Relaxed point defects in AgAl5S8 (P-42m)

Each is one defect in a periodic cell, named by the atoms that it adds and removes. Nearby atoms may have rearranged, and its site needn't be the most stable one. Unless it was free, the lattice is the bulk crystal's, which may come from another functional.

Al in place of one S atom (Ag4Al21S31, charge +1), relaxed in r2SCAN+rVV10:
56
Lattice="10.3576 0 0 0 10.3576 0 0 0 11.1039" pbc="T T T"
Ag 10.252 5.172 0.016
Ag 0.735 0.129 0.608
Al 1.781 2.424 0.908
S 8.665 3.942 1.518
S 3.857 8.844 1.512
S 9.138 9.099 1.536
S 6.499 1.311 1.592
S 3.694 3.723 1.567
S 1.314 6.506 1.609
S 6.461 6.574 1.626
Al 2.48 10.222 2.527
Al 10.281 2.951 2.639
Al 7.839 0.037 2.831
Al 5.158 2.467 2.889
Al 2.524 5.215 2.921
Al 7.61 5.227 2.923
Al 10.317 7.743 2.873
Al 5.172 7.803 2.914
S 3.692 1.213 4.12
S 9.201 1.383 4.129
S 1.245 9.075 4.235
S 6.343 3.856 4.333
S 3.925 6.42 4.307
S 9.038 6.429 4.294
S 6.484 9.153 4.278
S 1.191 4.031 4.35
Al 2.486 2.569 5.511
Al 7.829 2.559 5.514
Al 2.557 7.754 5.55
Al 7.761 7.795 5.578
S 1.227 1.236 6.841
S 6.51 1.218 6.801
S 3.857 3.856 6.817
S 6.429 6.413 6.791
S 3.912 9.084 6.797
S 9.131 9.106 6.811
S 9.138 3.864 6.863
S 1.26 6.411 6.881
Al 5.218 2.555 8.19
Al 7.776 5.171 8.227
Al 5.157 7.735 8.226
Al 2.586 10.327 8.243
Al 10.306 2.475 8.33
Al 2.603 5.12 8.301
Al 0.012 7.79 8.28
Al 7.823 10.332 8.297
S 3.853 1.341 9.471
S 6.569 3.769 9.461
S 3.803 6.51 9.519
S 8.976 6.553 9.48
S 6.548 8.939 9.458
S 1.35 9.039 9.55
S 9.099 1.206 9.66
S 1.359 3.695 9.663
Ag 5.248 5.135 11.085
Ag 5.193 10.269 11.062

Al in place of one S atom (Ag4Al21S31, charge +3), loosely relaxed in r2SCAN+rVV10:
56
Lattice="10.3576 0 0 0 10.3576 0 0 0 11.1039" pbc="T T T"
Ag 10.221 5.17 0.055
Ag 5.204 10.177 0.063
Ag 0.623 0.637 0.814
S 3.714 3.727 1.439
S 8.86 3.747 1.545
S 9.227 9.243 1.533
S 6.529 1.314 1.551
S 1.3 6.546 1.556
S 6.557 6.572 1.616
S 3.733 8.873 1.554
Al 5.179 2.48 2.82
Al 10.187 2.505 2.774
Al 2.459 5.183 2.821
Al 10.316 7.764 2.848
Al 2.509 10.193 2.803
Al 7.743 10.327 2.847
Al 7.729 5.159 2.874
Al 5.144 7.737 2.88
S 1.199 3.775 4.142
S 3.786 1.212 4.151
S 9.07 1.202 4.293
S 6.355 3.871 4.262
S 3.852 6.357 4.259
S 9.083 6.431 4.267
S 1.189 9.083 4.313
S 6.423 9.086 4.276
Al 2.523 2.53 5.534
Al 7.738 2.57 5.557
Al 2.557 7.739 5.565
Al 7.768 7.771 5.579
S 3.86 3.876 6.813
S 9.108 3.891 6.827
S 6.415 6.414 6.796
S 3.88 9.103 6.834
S 1.232 1.235 6.867
S 6.44 1.232 6.871
S 1.22 6.453 6.895
S 9.105 9.104 6.864
Al 5.218 2.641 8.225
Al 2.638 5.234 8.239
Al 7.765 5.192 8.239
Al 5.179 7.757 8.24
Al 10.257 2.503 8.275
Al 2.504 10.273 8.285
Al 7.817 10.356 8.344
Al 10.342 7.829 8.37
S 6.578 3.786 9.508
S 8.954 6.548 9.529
S 3.794 6.573 9.535
S 6.542 8.964 9.5
S 3.832 1.329 9.573
S 1.323 3.825 9.562
S 9.101 1.283 9.688
S 1.279 9.121 9.695
Al 2.387 2.395 11.084
Ag 5.286 5.234 11.068

Al in place of one S atom (Ag4Al21S31, charge -1), loosely relaxed in r2SCAN+rVV10:
56
Lattice="10.3576 0 0 0 10.3576 0 0 0 11.1039" pbc="T T T"
Ag 10.289 5.084 0.021
Ag 5.115 10.245 0.022
Ag 5.045 4.998 0.087
Al 1.81 1.809 1.165
S 6.485 1.345 1.621
S 1.333 6.502 1.618
S 6.464 6.479 1.586
S 9.201 9.215 1.564
S 3.575 3.593 1.671
S 8.899 3.834 1.666
S 3.818 8.919 1.68
Al 2.615 0.123 2.832
Al 7.822 0.055 2.849
Al 0.107 2.62 2.806
Al 0.041 7.836 2.847
Al 5.146 2.501 2.946
Al 2.484 5.163 2.949
Al 7.719 5.19 2.874
Al 5.181 7.735 2.879
S 9.088 6.488 4.236
S 6.476 9.101 4.248
S 9.099 1.29 4.294
S 6.374 3.936 4.303
S 3.927 6.388 4.302
S 1.275 9.106 4.306
S 1.22 4.018 4.449
S 4.011 1.232 4.452
Al 2.592 2.603 5.544
Al 7.75 2.588 5.513
Al 2.587 7.764 5.521
Al 7.777 7.785 5.531
S 6.441 1.247 6.792
S 1.254 1.257 6.809
S 3.928 3.924 6.823
S 9.065 3.934 6.785
S 1.248 6.439 6.779
S 6.435 6.447 6.782
S 3.923 9.078 6.807
S 9.101 9.104 6.794
Al 7.76 0 8.215
Al 5.193 2.578 8.213
Al 10.327 2.586 8.212
Al 2.591 5.206 8.201
Al 7.749 5.181 8.224
Al 10.341 7.748 8.208
Al 5.173 7.757 8.234
Al 2.57 10.346 8.238
S 1.33 3.861 9.421
S 1.357 8.943 9.449
S 3.84 1.348 9.465
S 8.958 1.372 9.46
S 6.516 3.83 9.481
S 3.832 6.514 9.494
S 8.982 6.532 9.47
S 6.538 8.991 9.466
Ag 0.337 0.289 11.008

Al in place of one S atom (Ag4Al21S31, charge -3), loosely relaxed in r2SCAN+rVV10:
56
Lattice="10.3576 0 0 0 10.3576 0 0 0 11.1039" pbc="T T T"
Ag 5.036 4.977 0.133
Ag 10.232 5.051 0.137
Ag 5.081 10.199 0.126
S 6.54 6.582 1.349
Al 1.691 1.717 1.361
S 6.525 1.416 1.572
S 1.404 6.54 1.574
S 9.333 9.339 1.554
S 3.562 3.571 1.696
S 8.757 4.065 1.874
S 4.018 8.808 1.879
Al 7.903 0.143 2.816
Al 10.324 2.795 2.83
Al 0.133 7.914 2.824
Al 2.756 0.007 2.862
Al 5.182 2.509 2.958
Al 2.498 5.189 2.951
Al 7.556 5.589 3.087
Al 5.545 7.598 3.073
S 9.37 6.567 4.244
S 6.556 9.372 4.236
S 9.147 1.367 4.309
S 6.319 3.913 4.347
S 3.909 6.335 4.328
S 1.351 9.149 4.334
S 4.009 1.238 4.462
S 1.229 4.018 4.455
Al 7.484 7.49 5.115
Al 2.568 2.579 5.549
Al 7.71 2.588 5.509
Al 2.588 7.711 5.515
S 8.911 8.916 6.687
S 1.233 1.233 6.827
S 6.421 1.234 6.794
S 9.02 3.913 6.823
S 1.237 6.396 6.78
S 3.918 9.015 6.829
S 3.872 3.869 6.885
S 6.36 6.352 6.867
Al 10.212 7.71 8.105
Al 7.728 10.22 8.124
Al 5.187 2.524 8.236
Al 10.283 2.536 8.243
Al 2.533 5.183 8.238
Al 2.536 10.291 8.248
Al 7.689 5.153 8.271
Al 5.155 7.68 8.274
S 8.886 1.264 9.401
S 1.276 8.855 9.366
S 3.851 1.256 9.464
S 6.49 3.761 9.532
S 1.249 3.855 9.455
S 3.776 6.471 9.541
S 8.977 6.477 9.483
S 6.48 8.975 9.48
Ag 0.599 0.522 10.673

Al in place of one S atom (Ag4Al21S31, charge +2, atomic moments summing to 0.5 μB), relaxed in r2SCAN+rVV10:
56
Lattice="10.3576 0 0 0 10.3576 0 0 0 11.1039" pbc="T T T"
Ag 10.213 5.125 0.064
Ag 5.194 10.159 0.08
Ag 0.617 0.673 0.856
S 3.688 3.701 1.458
S 9.203 9.225 1.535
S 6.526 1.329 1.558
S 1.299 6.542 1.554
S 6.527 6.554 1.625
S 3.65 9.019 1.638
S 8.988 3.688 1.667
Al 2.329 0.051 2.813
Al 5.162 2.483 2.832
Al 2.452 5.176 2.826
Al 5.097 7.785 2.84
Al 10.319 7.774 2.847
Al 10.348 2.401 2.907
Al 7.746 5.131 2.86
Al 7.753 10.343 2.852
S 3.792 1.245 4.197
S 3.868 6.367 4.229
S 1.216 3.871 4.255
S 6.35 3.877 4.261
S 9.064 6.436 4.255
S 1.17 9.069 4.33
S 6.406 9.091 4.255
S 9.036 1.177 4.36
Al 2.561 7.729 5.525
Al 2.561 2.589 5.554
Al 7.721 2.566 5.554
Al 7.745 7.773 5.55
S 1.253 1.259 6.844
S 3.911 3.907 6.83
S 9.09 3.887 6.826
S 1.237 6.422 6.849
S 6.413 6.413 6.793
S 3.897 9.081 6.795
S 9.082 9.085 6.845
S 6.436 1.226 6.867
Al 5.242 2.635 8.222
Al 2.642 5.234 8.232
Al 7.766 5.191 8.237
Al 5.174 7.753 8.232
Al 2.512 10.256 8.229
Al 10.27 2.504 8.265
Al 0.001 7.798 8.303
Al 7.817 10.342 8.336
S 3.875 1.299 9.501
S 1.347 3.819 9.534
S 6.577 3.802 9.516
S 8.993 6.523 9.505
S 3.79 6.578 9.533
S 6.537 8.951 9.501
S 1.276 9.086 9.595
S 9.098 1.274 9.656
Al 2.403 2.297 11.039
Ag 5.232 5.204 11.091

Al in place of one Ag atom (Ag3Al21S32, charge +2), relaxed in r2SCAN+rVV10:
56
Lattice="10.3576 0 0 0 10.3576 0 0 0 11.1039" pbc="T T T"
Al 0 0.001 0.002
S 1.276 1.284 1.433
S 9.073 9.083 1.43
S 6.528 1.393 1.58
S 3.797 3.807 1.611
S 8.965 3.831 1.578
S 1.383 6.539 1.578
S 6.548 6.561 1.612
S 3.819 8.975 1.576
Al 7.745 0.05 2.818
Al 10.305 2.613 2.817
Al 0.043 7.758 2.816
Al 2.601 10.313 2.817
Al 5.173 2.606 2.866
Al 2.596 5.182 2.864
Al 7.751 5.185 2.865
Al 5.173 7.763 2.865
S 3.875 1.237 4.242
S 9.127 1.231 4.247
S 1.234 3.879 4.25
S 9.118 6.484 4.242
S 6.446 3.911 4.315
S 3.903 6.454 4.308
S 1.222 9.135 4.256
S 6.477 9.124 4.251
Al 2.562 2.561 5.545
Al 7.793 2.564 5.545
Al 2.559 7.799 5.547
Al 7.795 7.797 5.546
S 1.231 1.227 6.845
S 6.483 1.238 6.85
S 3.907 3.903 6.787
S 6.455 6.45 6.787
S 9.132 9.126 6.846
S 9.119 3.874 6.852
S 1.241 6.485 6.855
S 3.872 9.117 6.857
Al 5.175 2.595 8.237
Al 2.605 5.182 8.236
Al 7.761 5.181 8.238
Al 5.176 7.752 8.236
Al 2.605 0.048 8.289
Al 0.042 2.6 8.281
Al 10.309 7.751 8.288
Al 7.755 10.315 8.278
S 3.818 1.392 9.531
S 1.403 3.805 9.509
S 6.571 3.784 9.481
S 8.965 6.539 9.531
S 3.798 6.56 9.498
S 6.552 8.954 9.51
S 9.073 1.281 9.677
S 1.28 9.077 9.673
Ag 0.027 5.153 11.084
Ag 5.207 5.15 11.087
Ag 5.208 10.333 11.085

One interstitial Ag atom (Ag9Al40S64, charge +1), relaxed in r2SCAN+rVV10:
113
Lattice="-10.3576 -10.3576 0 10.3576 -10.3576 0 0 -10.3576 11.1039" pbc="T T T"
Ag -5.172 -15.535 0.002
Ag 0.016 -10.345 0.001
Ag -7.747 -7.768 0.001
Ag -0.079 -15.438 0.057
Ag -5.062 -10.455 0.067
S -1.38 -16.905 1.624
S -3.813 -14.172 1.627
S 1.373 -14.153 1.633
S -6.547 -11.741 1.627
S -1.361 -11.719 1.62
S 3.82 -11.717 1.625
S 8.982 -11.737 1.647
S -3.791 -8.986 1.635
S 1.368 -8.992 1.632
S 6.541 -8.995 1.632
S -1.356 -6.541 1.625
S 3.817 -6.543 1.625
S 1.366 -3.82 1.631
S 1.255 -19.465 1.683
S 3.936 -16.784 1.686
S 6.562 -14.157 1.653
Al 0.002 -23.318 2.881
Al 2.611 -20.76 2.911
Al -2.599 -20.716 2.881
Al -5.179 -18.124 2.875
Al -0.043 -18.106 2.908
Al 5.223 -18.146 2.916
Al -7.764 -15.54 2.876
Al -2.599 -15.532 2.882
Al 2.571 -15.495 2.912
Al 7.784 -15.54 2.881
Al -5.173 -12.959 2.884
Al -0.006 -12.934 2.882
Al 5.178 -12.934 2.881
Al -2.574 -10.365 2.884
Al 2.59 -10.359 2.875
Al 0.002 -7.769 2.876
S 1.251 -21.974 4.319
S -1.258 -19.464 4.319
S 3.922 -19.459 4.304
S -3.93 -16.784 4.306
S 1.257 -16.793 4.299
S 6.44 -16.785 4.32
S -6.426 -14.291 4.31
S -1.253 -14.282 4.303
S 3.93 -14.276 4.321
S 9.11 -14.287 4.314
S -3.924 -11.611 4.302
S 1.25 -11.605 4.307
S 6.431 -11.608 4.312
S -1.244 -9.109 4.31
S 3.931 -9.108 4.306
S 1.253 -6.43 4.306
Al 2.59 -7.771 5.536
Al -2.59 -18.113 5.552
Al 2.587 -18.127 5.569
Al -7.755 -12.948 5.551
Al -2.591 -12.948 5.553
Al 2.575 -12.948 5.552
Al 7.768 -12.949 5.552
Al -2.59 -7.783 5.552
S 1.25 -24.637 6.783
S -1.25 -21.969 6.792
S 3.928 -21.965 6.798
S -3.918 -19.469 6.783
S 1.249 -19.466 6.798
S 6.424 -19.468 6.795
S -6.436 -16.796 6.805
S -1.248 -16.788 6.797
S 3.925 -16.789 6.8
S 9.098 -16.79 6.786
S -3.928 -14.285 6.802
S 1.248 -14.292 6.794
S 6.429 -14.29 6.79
S -1.256 -11.613 6.805
S 3.929 -11.621 6.786
S 1.255 -9.105 6.801
Al 0.001 -23.296 8.223
Al -2.576 -20.718 8.222
Al 2.59 -20.717 8.229
Al -5.135 -18.111 8.191
Al 0.001 -18.126 8.229
Al 5.177 -18.13 8.228
Al -7.749 -15.497 8.192
Al -2.578 -15.534 8.22
Al 2.586 -15.54 8.229
Al 7.757 -15.541 8.223
Al -0.007 -12.964 8.219
Al 5.179 -12.964 8.222
Al -5.175 -12.937 8.223
Al -2.604 -10.367 8.222
Al 2.569 -10.406 8.191
Al -0.044 -7.793 8.191
S 1.254 -27.155 9.419
S -6.425 -19.475 9.418
S -1.379 -24.519 9.453
S 3.806 -24.515 9.473
S -3.795 -22.102 9.452
S 1.364 -22.08 9.476
S 6.542 -22.083 9.482
S -1.359 -19.357 9.473
S 3.812 -19.352 9.473
S 8.973 -19.348 9.472
S -3.793 -16.915 9.473
S 1.366 -16.905 9.476
S 6.541 -16.904 9.475
S -1.366 -14.175 9.477
S 3.817 -14.181 9.473
S 1.373 -11.749 9.473
Ag -5.068 -15.432 11.035
Ag -0.086 -10.45 11.037
Ag 5.181 -20.699 11.1
Ag 0.011 -15.53 11.099
